Relaxed structures from a DFT study of the Frank–Shockley partial in ZnO (P63mc)

They can include metastable forms and reference structures, such as a clean host or a free molecule. Learned potentials proposed many of the starting structures, and made any amorphous part.

A clean dipole's atoms and cell (178 O and 178 Zn atoms), relaxed in r2SCAN:
356
Lattice="17.7269 -19.3979 0 15.7462 19.3979 0 0 0 6.4705" pbc="T T T"
Zn 17.388 -17.829 0
O 17.566 -15.843 0
Zn 19.441 -15.217 0
O 13.907 -13.174 0
O 19.572 -13.231 0
Zn 17.689 -12.648 0
Zn 12.104 -12.367 0
Zn 23.233 -12.336 0
O 17.799 -10.67 0
O 12.146 -10.365 0
O 23.359 -10.355 0
Zn 14.076 -9.984 0
Zn 19.653 -9.981 0
Zn 25.121 -9.384 0
O 14.119 -8.009 0
O 19.743 -8.014 0
Zn 17.869 -7.426 0
O 25.307 -7.41 0
O 8.416 -7.32 0
Zn 12.293 -7.344 0
Zn 23.383 -6.98 0
Zn 6.573 -6.537 0
O 17.892 -5.473 0
O 12.321 -5.371 0
O 23.503 -5.023 0
Zn 14.242 -4.883 0
Zn 19.734 -4.709 0
O 6.603 -4.509 0
Zn 8.489 -4.323 0
O 28.915 -4.291 0
Zn 25.185 -3.902 0
O 14.195 -2.932 0
O 19.643 -2.783 0
Zn 12.392 -2.362 0
O 8.673 -2.16 0
Zn 17.8 -2.185 0
O 25.248 -1.864 0
Zn 23.259 -1.753 0.001
O 3.226 -1.609 0
O 30.927 -1.613 0
Zn 1.322 -1.004 0
Zn 7.012 -0.999 0
Zn 29.011 -1.008 0
O 11.693 -0.51 0
O 17.002 -0.351 0.001
O 22.065 -0.308 0.002
Zn 13.604 0.288 0
Zn 18.886 0.399 0.001
O 1.567 0.986 0
O 7.344 1.021 0
O 29.287 0.984 0
Zn 5.407 1.662 0
Zn 27.406 1.656 0
O 23.885 1.992 0.001
O 12.974 2.138 0
O 18.46 2.326 0.001
Zn 11.048 2.622 0
Zn 22.191 2.82 0.001
Zn 16.633 2.949 0.001
O 5.502 3.654 0
O 27.64 3.682 0
Zn 29.526 4.221 0
O 10.973 4.534 0
Zn 7.28 4.562 0
O 22.12 4.798 0.001
O 16.511 4.894 0
Zn 24.079 4.931 0
Zn 12.783 5.365 0
Zn 18.39 5.514 0.001
O 7.417 6.55 0
O 24.086 6.964 0
O 12.854 7.317 0
O 18.417 7.473 0
Zn 22.261 7.711 0
Zn 10.937 7.782 0
Zn 16.562 8.093 0
O 22.245 9.721 0
O 11.029 9.759 0
Zn 24.155 10.044 0
O 16.612 10.062 0
Zn 12.844 10.57 0
Zn 18.506 10.613 0
O 12.988 12.549 0
O 18.606 12.599 0
Zn 11.093 13.117 0
Zn 16.741 13.23 0
O 16.863 15.22 0
Zn 13.047 15.798 0
Zn 18.746 15.795 0
O 14.716 -15.816 1.618
O 20.412 -15.816 1.618
Zn 16.603 -15.245 1.618
O 16.739 -13.256 1.618
O 22.385 -13.12 1.618
Zn 14.88 -12.617 1.618
Zn 20.488 -12.559 1.618
O 14.979 -10.63 1.618
O 20.604 -10.58 1.618
Zn 16.871 -10.055 1.618
O 9.316 -10.011 1.618
Zn 22.412 -9.752 1.618
Zn 11.234 -9.712 1.618
O 16.944 -8.086 1.618
O 22.542 -7.778 1.618
O 11.24 -7.706 1.618
Zn 15.099 -7.454 1.618
Zn 20.624 -7.295 1.618
Zn 9.419 -6.956 1.618
Zn 26.063 -6.517 1.618
O 15.121 -5.499 1.618
O 20.668 -5.347 1.618
O 9.43 -4.886 1.618
Zn 11.419 -4.831 1.618
Zn 16.994 -4.833 1.618
Zn 22.475 -4.528 1.618
O 26.151 -4.522 1.618
O 3.932 -4.24 1.618
Zn 5.807 -3.673 1.618
Zn 27.947 -3.654 1.618
O 11.442 -2.86 1.618
O 16.896 -2.891 1.618
O 22.458 -2.62 1.619
Zn 9.643 -2.319 1.618
Zn 15.084 -2.258 1.618
Zn 20.565 -2.018 1.617
O 6.075 -1.671 1.618
O 28.049 -1.663 1.618
Zn 4.186 -0.996 1.618
Zn 26.118 -1.014 1.618
Zn 31.905 -1.009 1.618
O 14.358 -0.402 1.618
O 19.626 -0.261 1.619
Zn 11.044 0.159 1.618
Zn 16.241 0.354 1.618
Zn 21.577 0.491 1.62
O 4.455 0.997 1.618
O 26.475 0.991 1.618
O 32.151 0.98 1.618
Zn 2.542 1.598 1.618
Zn 30.254 1.587 1.618
O 10.174 1.814 1.618
Zn 8.17 1.917 1.618
Zn 24.799 2.132 1.618
O 15.739 2.257 1.618
O 21.191 2.398 1.619
Zn 13.884 2.862 1.618
Zn 19.361 2.953 1.619
O 8.235 3.933 1.618
Zn 4.537 4.286 1.618
O 24.92 4.261 1.618
Zn 26.815 4.502 1.618
O 13.747 4.791 1.618
O 19.288 4.912 1.618
Zn 9.946 5.015 1.618
Zn 21.209 5.345 1.618
Zn 15.596 5.511 1.618
O 26.888 6.526 1.618
O 10.114 6.98 1.618
O 21.234 7.329 1.618
Zn 8.198 7.427 1.618
Zn 25.077 7.36 1.618
O 15.629 7.466 1.618
Zn 13.741 8.015 1.618
Zn 19.398 7.998 1.618
O 8.323 9.4 1.618
O 13.806 9.984 1.618
O 19.416 9.976 1.618
Zn 10.083 10.372 1.618
Zn 21.333 10.359 1.618
Zn 15.665 10.655 1.618
O 10.245 12.352 1.618
O 21.378 12.361 1.618
O 15.79 12.634 1.618
Zn 13.903 13.21 1.618
Zn 19.569 13.16 1.618
O 14.021 15.199 1.618
Zn 15.899 15.815 1.618
O 16.089 17.804 1.618
Zn 17.388 -17.829 3.235
O 17.566 -15.843 3.235
Zn 19.441 -15.217 3.235
O 13.907 -13.174 3.235
O 19.572 -13.231 3.235
Zn 17.689 -12.648 3.235
Zn 12.104 -12.367 3.235
Zn 23.233 -12.336 3.235
O 17.799 -10.67 3.235
O 12.146 -10.365 3.235
O 23.359 -10.355 3.235
Zn 14.076 -9.984 3.235
Zn 19.653 -9.981 3.235
Zn 25.121 -9.384 3.235
O 14.119 -8.009 3.235
O 19.743 -8.014 3.235
Zn 17.869 -7.426 3.235
O 25.307 -7.41 3.235
O 8.416 -7.32 3.235
Zn 12.293 -7.344 3.235
Zn 23.383 -6.98 3.235
Zn 6.573 -6.537 3.235
O 17.892 -5.473 3.235
O 12.321 -5.371 3.235
O 23.503 -5.023 3.236
Zn 14.242 -4.883 3.235
Zn 19.734 -4.708 3.235
O 6.603 -4.509 3.235
Zn 8.489 -4.323 3.235
O 28.915 -4.291 3.235
Zn 25.185 -3.902 3.235
O 14.195 -2.932 3.235
O 19.644 -2.783 3.235
Zn 12.392 -2.362 3.235
O 8.673 -2.16 3.235
Zn 17.8 -2.185 3.235
O 25.248 -1.864 3.236
Zn 23.259 -1.753 3.236
O 3.226 -1.609 3.235
O 30.927 -1.613 3.235
Zn 1.322 -1.004 3.235
Zn 7.012 -0.999 3.235
Zn 29.011 -1.008 3.235
O 11.693 -0.51 3.235
O 17.002 -0.351 3.236
O 22.067 -0.306 3.238
Zn 13.604 0.288 3.235
Zn 18.886 0.399 3.236
O 1.567 0.986 3.235
O 7.344 1.021 3.235
O 29.287 0.984 3.235
Zn 5.407 1.662 3.235
Zn 27.406 1.656 3.235
O 23.886 1.993 3.235
O 12.974 2.138 3.236
O 18.46 2.326 3.236
Zn 11.048 2.622 3.235
Zn 22.191 2.82 3.236
Zn 16.633 2.949 3.236
O 5.502 3.654 3.235
O 27.64 3.682 3.235
Zn 29.526 4.221 3.235
O 10.973 4.534 3.235
Zn 7.28 4.562 3.235
O 22.12 4.798 3.236
O 16.511 4.894 3.236
Zn 24.079 4.93 3.235
Zn 12.783 5.365 3.236
Zn 18.39 5.514 3.236
O 7.417 6.55 3.235
O 24.086 6.964 3.235
O 12.854 7.317 3.235
O 18.417 7.473 3.236
Zn 22.262 7.71 3.236
Zn 10.937 7.782 3.235
Zn 16.562 8.093 3.235
O 22.245 9.721 3.235
O 11.029 9.759 3.235
Zn 24.155 10.044 3.235
O 16.612 10.062 3.235
Zn 12.844 10.57 3.235
Zn 18.506 10.613 3.235
O 12.988 12.549 3.235
O 18.606 12.599 3.235
Zn 11.093 13.117 3.235
Zn 16.741 13.23 3.235
O 16.863 15.22 3.235
Zn 13.047 15.798 3.235
Zn 18.746 15.795 3.235
O 14.716 -15.816 4.853
O 20.412 -15.816 4.853
Zn 16.603 -15.245 4.853
O 16.739 -13.256 4.853
O 22.385 -13.12 4.853
Zn 14.88 -12.618 4.853
Zn 20.488 -12.559 4.853
O 14.979 -10.63 4.853
O 20.604 -10.58 4.853
Zn 16.871 -10.055 4.853
O 9.316 -10.012 4.853
Zn 22.412 -9.752 4.853
Zn 11.234 -9.712 4.853
O 16.944 -8.086 4.853
O 22.542 -7.778 4.853
O 11.24 -7.706 4.853
Zn 15.099 -7.454 4.853
Zn 20.624 -7.295 4.853
Zn 9.419 -6.956 4.853
Zn 26.063 -6.517 4.853
O 15.121 -5.499 4.853
O 20.668 -5.347 4.853
O 9.43 -4.886 4.853
Zn 11.419 -4.831 4.853
Zn 16.994 -4.833 4.853
Zn 22.475 -4.528 4.853
O 26.151 -4.522 4.853
O 3.932 -4.24 4.853
Zn 5.807 -3.673 4.853
Zn 27.946 -3.653 4.853
O 11.442 -2.86 4.853
O 16.896 -2.891 4.853
O 22.458 -2.62 4.854
Zn 9.643 -2.319 4.853
Zn 15.084 -2.258 4.853
Zn 20.566 -2.018 4.853
O 6.075 -1.671 4.853
O 28.049 -1.663 4.853
Zn 4.186 -0.996 4.853
Zn 26.117 -1.013 4.853
Zn 31.905 -1.009 4.853
O 14.358 -0.402 4.853
O 19.625 -0.261 4.854
Zn 11.045 0.159 4.853
Zn 16.241 0.353 4.853
Zn 21.576 0.492 4.855
O 4.455 0.997 4.853
O 26.474 0.992 4.853
O 32.151 0.98 4.853
Zn 2.542 1.598 4.853
Zn 30.254 1.587 4.853
O 10.174 1.814 4.853
Zn 8.17 1.917 4.853
Zn 24.797 2.131 4.853
O 15.739 2.257 4.853
O 21.191 2.398 4.854
Zn 13.884 2.862 4.853
Zn 19.361 2.954 4.854
O 8.236 3.933 4.853
Zn 4.537 4.286 4.853
O 24.92 4.261 4.853
Zn 26.815 4.502 4.853
O 13.747 4.791 4.853
O 19.288 4.912 4.853
Zn 9.946 5.015 4.853
Zn 21.209 5.345 4.853
Zn 15.596 5.511 4.853
O 26.888 6.526 4.853
O 10.114 6.98 4.853
O 21.234 7.329 4.853
Zn 8.198 7.427 4.853
Zn 25.076 7.36 4.853
O 15.629 7.466 4.853
Zn 13.741 8.015 4.853
Zn 19.398 7.998 4.853
O 8.323 9.4 4.853
O 13.806 9.984 4.853
O 19.416 9.976 4.853
Zn 10.083 10.372 4.853
Zn 21.333 10.359 4.853
Zn 15.665 10.655 4.853
O 10.245 12.352 4.853
O 21.378 12.361 4.853
O 15.79 12.634 4.853
Zn 13.903 13.21 4.853
Zn 19.569 13.16 4.853
O 14.021 15.199 4.853
Zn 15.899 15.815 4.853
O 16.089 17.804 4.853

A clean dipole's atoms and cell (178 O and 178 Zn atoms, net moment 0.9 μB), relaxed in r2SCAN:
356
Lattice="18.1213 -19.4264 -0.0001 15.2951 19.4264 0.0005 0 0 6.4705" pbc="T T T"
O 18.164 -18.428 1.615
O 16.346 -15.9 1.615
Zn 18.242 -15.256 1.615
O 18.277 -13.254 1.615
O 12.649 -13.226 1.615
Zn 16.402 -12.695 1.615
Zn 22.047 -12.45 1.615
O 16.421 -10.713 1.615
O 22.08 -10.415 1.615
O 10.828 -10.283 1.615
Zn 18.281 -10.07 1.615
Zn 12.751 -9.896 1.615
Zn 23.91 -9.663 1.615
O 18.28 -8.088 1.615
O 12.707 -7.953 1.615
O 23.936 -7.567 1.615
Zn 16.395 -7.488 1.615
Zn 21.987 -7.276 1.615
O 7.214 -7.127 1.615
Zn 10.89 -7.137 1.615
Zn 27.63 -6.52 1.615
O 16.366 -5.533 1.615
O 10.836 -5.207 1.615
O 21.996 -5.241 1.615
Zn 18.188 -4.873 1.615
Zn 12.726 -4.771 1.615
Zn 23.824 -4.706 1.615
O 27.596 -4.487 1.615
O 5.516 -4.14 1.615
Zn 29.489 -3.751 1.615
Zn 7.466 -3.512 1.615
O 18.108 -2.922 1.615
O 12.717 -2.847 1.615
Zn 16.222 -2.237 1.615
Zn 10.87 -2.144 1.615
Zn 21.728 -2.146 1.615
O 29.507 -1.739 1.615
O 1.864 -1.526 1.615
O 7.612 -1.537 1.615
O 23.73 -1.477 1.615
Zn 27.649 -1.141 1.615
Zn 5.804 -0.844 1.615
O 10.141 -0.291 1.615
O 15.707 -0.336 1.615
O 21.119 -0.276 1.615
Zn 12.009 0.232 1.615
Zn 22.982 0.31 1.615
Zn 17.527 0.35 1.615
O 27.711 0.873 1.615
O 5.792 1.19 1.615
Zn 31.58 1.529 1.615
Zn 3.924 1.725 1.615
Zn 25.929 1.666 1.615
Zn 9.632 1.951 1.615
O 11.664 2.149 1.615
O 22.6 2.141 1.615
O 17.218 2.276 1.615
Zn 15.333 2.944 1.615
Zn 20.749 2.885 1.615
O 25.996 3.683 1.615
O 3.927 3.751 1.615
O 9.575 4.195 1.615
Zn 27.934 4.221 1.615
Zn 5.797 4.485 1.615
O 20.654 4.804 1.615
O 15.185 4.889 1.615
Zn 11.322 5.083 1.615
Zn 22.55 5.229 1.615
Zn 17.01 5.566 1.615
O 5.82 6.533 1.615
O 11.4 7.124 1.615
O 22.518 7.156 1.615
Zn 26.223 7.2 1.615
Zn 9.486 7.493 1.615
O 17.007 7.517 1.615
Zn 20.71 8.003 1.615
Zn 15.111 8.072 1.615
O 9.529 9.547 1.615
O 20.625 9.945 1.615
O 15.115 10.052 1.615
Zn 11.347 10.376 1.615
Zn 22.54 10.357 1.615
Zn 16.978 10.726 1.615
O 11.388 12.405 1.615
O 17.029 12.704 1.615
Zn 15.15 13.24 1.615
Zn 20.8 13.324 1.615
O 15.183 15.239 1.615
Zn 17.09 15.903 1.615
Zn 15.272 18.417 1.615
Zn 19.164 -17.812 3.232
O 19.202 -15.805 3.232
Zn 15.413 -15.297 3.232
Zn 21.091 -15.134 3.232
O 15.446 -13.311 3.233
O 21.118 -13.107 3.232
Zn 13.612 -12.618 3.233
Zn 19.223 -12.628 3.232
O 13.607 -10.647 3.232
O 19.25 -10.624 3.233
Zn 15.497 -10.081 3.232
O 24.879 -10.145 3.233
Zn 21.088 -9.925 3.233
Zn 9.974 -9.509 3.232
O 15.487 -8.12 3.233
O 21.099 -7.907 3.233
O 9.899 -7.57 3.232
Zn 13.651 -7.389 3.233
Zn 19.172 -7.449 3.233
O 26.757 -7.286 3.233
Zn 24.871 -6.962 3.233
Zn 8.128 -6.551 3.232
O 13.614 -5.454 3.232
O 19.156 -5.472 3.233
Zn 15.459 -4.854 3.232
Zn 20.955 -4.779 3.233
O 24.831 -4.782 3.233
O 8.017 -4.596 3.232
Zn 9.968 -4.491 3.232
Zn 26.665 -3.885 3.233
Zn 4.651 -3.455 3.232
O 15.396 -2.915 3.233
O 20.911 -2.819 3.233
O 10 -2.595 3.233
Zn 18.946 -2.253 3.233
Zn 13.54 -2.205 3.232
O 26.658 -1.846 3.233
O 4.751 -1.463 3.233
Zn 24.861 -1.177 3.233
Zn 30.507 -1.099 3.233
Zn 2.88 -0.909 3.232
Zn 8.839 -0.76 3.233
O 18.407 -0.36 3.232
O 12.991 -0.324 3.233
Zn 14.81 0.357 3.232
Zn 20.207 0.351 3.232
O 30.577 0.908 3.233
O 24.853 1.007 3.233
O 2.925 1.104 3.232
O 8.625 1.459 3.233
Zn 28.722 1.517 3.233
Zn 6.763 1.881 3.233
O 14.483 2.279 3.233
O 19.905 2.261 3.233
Zn 23.543 2.618 3.233
Zn 12.531 2.768 3.233
Zn 18.045 2.965 3.233
O 28.802 3.51 3.233
O 6.733 3.938 3.233
O 23.403 4.512 3.233
Zn 8.606 4.652 3.233
O 12.396 4.729 3.233
Zn 25.353 4.707 3.233
O 17.921 4.899 3.233
Zn 14.2 5.448 3.233
Zn 19.774 5.498 3.233
O 25.278 6.649 3.233
O 8.622 6.764 3.233
Zn 6.737 7.207 3.233
O 14.209 7.422 3.233
O 19.767 7.43 3.233
Zn 23.496 7.617 3.233
Zn 12.275 7.815 3.233
Zn 17.927 8.154 3.233
O 23.359 9.559 3.233
O 12.307 9.839 3.233
Zn 8.595 10.079 3.233
O 17.905 10.11 3.233
Zn 14.144 10.592 3.233
Zn 19.794 10.709 3.233
O 14.199 12.594 3.233
O 19.839 12.67 3.233
Zn 12.312 13.09 3.233
Zn 17.995 13.335 3.233
O 12.322 15.106 3.233
O 18.028 15.317 3.233
Zn 14.222 15.794 3.233
O 14.268 17.796 3.233
O 18.164 -18.428 4.85
Zn 7.466 -3.512 4.85
O 21.119 -0.276 4.85
Zn 22.981 0.31 4.85
O 16.346 -15.9 4.85
Zn 18.242 -15.256 4.85
O 18.277 -13.254 4.85
O 12.649 -13.226 4.85
Zn 16.402 -12.695 4.85
Zn 22.047 -12.45 4.85
O 16.421 -10.713 4.85
O 22.08 -10.415 4.85
O 10.828 -10.283 4.85
Zn 18.281 -10.07 4.85
Zn 12.751 -9.896 4.85
Zn 23.91 -9.663 4.85
O 18.28 -8.088 4.85
O 12.707 -7.953 4.85
O 23.936 -7.567 4.85
Zn 16.395 -7.488 4.85
Zn 21.987 -7.276 4.85
O 7.214 -7.127 4.85
Zn 10.89 -7.137 4.85
Zn 27.63 -6.52 4.85
O 16.366 -5.533 4.85
O 10.836 -5.207 4.85
O 21.996 -5.241 4.85
Zn 18.188 -4.873 4.85
Zn 12.726 -4.771 4.85
Zn 23.824 -4.707 4.85
O 27.596 -4.487 4.85
O 5.516 -4.14 4.85
Zn 29.489 -3.751 4.85
O 18.108 -2.922 4.85
O 12.717 -2.847 4.85
Zn 16.222 -2.237 4.85
Zn 10.87 -2.144 4.85
Zn 21.729 -2.146 4.85
O 29.507 -1.739 4.851
O 1.864 -1.526 4.85
O 7.612 -1.537 4.85
O 23.73 -1.477 4.851
Zn 27.65 -1.141 4.851
Zn 5.804 -0.844 4.85
O 10.141 -0.291 4.85
O 15.707 -0.336 4.85
Zn 12.008 0.232 4.85
Zn 17.527 0.35 4.85
O 27.711 0.873 4.851
O 5.792 1.19 4.85
Zn 31.58 1.529 4.851
Zn 3.924 1.725 4.85
Zn 25.929 1.666 4.851
Zn 9.632 1.951 4.85
O 11.664 2.149 4.85
O 22.6 2.141 4.851
O 17.218 2.276 4.85
Zn 15.333 2.944 4.85
Zn 20.749 2.885 4.85
O 25.996 3.683 4.851
O 3.927 3.751 4.85
O 9.575 4.195 4.85
Zn 27.934 4.221 4.851
Zn 5.797 4.485 4.85
O 20.654 4.804 4.85
O 15.185 4.889 4.85
Zn 11.322 5.083 4.85
Zn 22.55 5.229 4.85
Zn 17.01 5.566 4.85
O 5.82 6.533 4.85
O 11.4 7.124 4.85
O 22.518 7.156 4.851
Zn 26.223 7.2 4.851
Zn 9.486 7.493 4.85
O 17.007 7.517 4.85
Zn 20.71 8.003 4.85
Zn 15.111 8.072 4.85
O 9.529 9.547 4.85
O 20.625 9.945 4.85
O 15.115 10.052 4.85
Zn 11.347 10.376 4.85
Zn 22.54 10.357 4.85
Zn 16.978 10.726 4.85
O 11.388 12.405 4.85
O 17.029 12.704 4.85
Zn 15.15 13.24 4.85
Zn 20.8 13.324 4.85
O 15.183 15.239 4.85
Zn 17.09 15.903 4.851
Zn 15.272 18.417 4.851
Zn 19.164 -17.812 6.468
O 19.202 -15.805 6.468
Zn 15.413 -15.297 6.468
Zn 21.091 -15.134 6.468
O 15.446 -13.311 6.468
O 21.118 -13.107 6.468
Zn 13.612 -12.618 6.468
Zn 19.223 -12.628 6.468
O 13.607 -10.647 6.468
O 19.25 -10.624 6.468
Zn 15.497 -10.081 6.468
O 24.879 -10.145 6.468
Zn 21.088 -9.925 6.468
Zn 9.974 -9.509 6.468
O 15.487 -8.12 6.468
O 21.099 -7.907 6.468
O 9.899 -7.57 6.468
Zn 13.651 -7.389 6.468
Zn 19.172 -7.449 6.468
O 26.757 -7.286 6.468
Zn 24.871 -6.961 6.468
Zn 8.128 -6.551 6.468
O 13.614 -5.454 6.468
O 19.156 -5.472 6.468
Zn 15.46 -4.854 6.468
Zn 20.955 -4.779 6.468
O 24.831 -4.782 6.468
O 8.017 -4.596 6.468
Zn 9.968 -4.491 6.468
Zn 26.665 -3.885 6.468
Zn 4.651 -3.455 6.468
O 15.396 -2.915 6.468
O 20.911 -2.819 6.468
O 10 -2.595 6.468
Zn 18.946 -2.253 6.468
Zn 13.54 -2.205 6.468
O 26.658 -1.846 6.468
O 4.751 -1.463 6.468
Zn 24.861 -1.177 6.468
Zn 30.507 -1.099 6.468
Zn 2.88 -0.909 6.468
Zn 8.84 -0.76 6.468
O 18.407 -0.36 6.468
O 12.991 -0.324 6.468
Zn 14.81 0.357 6.468
Zn 20.207 0.351 6.468
O 30.577 0.908 6.468
O 24.852 1.007 6.468
O 2.925 1.104 6.468
O 8.625 1.459 6.468
Zn 28.722 1.517 6.468
Zn 6.763 1.88 6.468
O 14.483 2.279 6.468
O 19.905 2.262 6.468
Zn 23.543 2.618 6.468
Zn 12.531 2.768 6.468
Zn 18.045 2.965 6.468
O 28.802 3.51 6.468
O 6.733 3.938 6.468
O 23.403 4.512 6.468
Zn 8.606 4.652 6.468
O 12.396 4.729 6.468
Zn 25.353 4.707 6.468
O 17.921 4.899 6.468
Zn 14.2 5.448 6.468
Zn 19.774 5.498 6.468
O 25.278 6.649 6.468
O 8.622 6.764 6.468
Zn 6.737 7.207 6.468
O 14.209 7.422 6.468
O 19.767 7.43 6.468
Zn 23.496 7.617 6.468
Zn 12.275 7.815 6.468
Zn 17.927 8.154 6.468
O 23.359 9.559 6.468
O 12.307 9.839 6.468
Zn 8.595 10.079 6.468
O 17.905 10.11 6.468
Zn 14.144 10.592 6.468
Zn 19.794 10.709 6.468
O 14.199 12.594 6.468
O 19.839 12.67 6.468
Zn 12.312 13.09 6.468
Zn 17.995 13.335 6.468
O 12.322 15.106 6.468
O 18.029 15.317 6.468
Zn 14.222 15.794 6.468
O 14.268 17.796 6.468

The stacking fault alone (7 O and 7 Zn atoms), relaxed in r2SCAN:
14
Lattice="2.8018 0 1.6176 -1.8679 18.2498 0 0 0 3.2352" pbc="T T T"
O 0 0.991 1.618
Zn 0 4.227 1.618
O 0 6.204 1.618
Zn 0 9.439 1.618
O 0 11.416 1.618
Zn 0 14.651 1.618
O 0 16.628 1.618
Zn 0.934 1.621 3.235
O 0.934 3.598 3.235
Zn 0.934 6.833 3.235
O 0.934 8.81 3.235
Zn 0.934 12.045 3.235
O 0.934 14.022 3.235
Zn 0.934 17.259 3.235
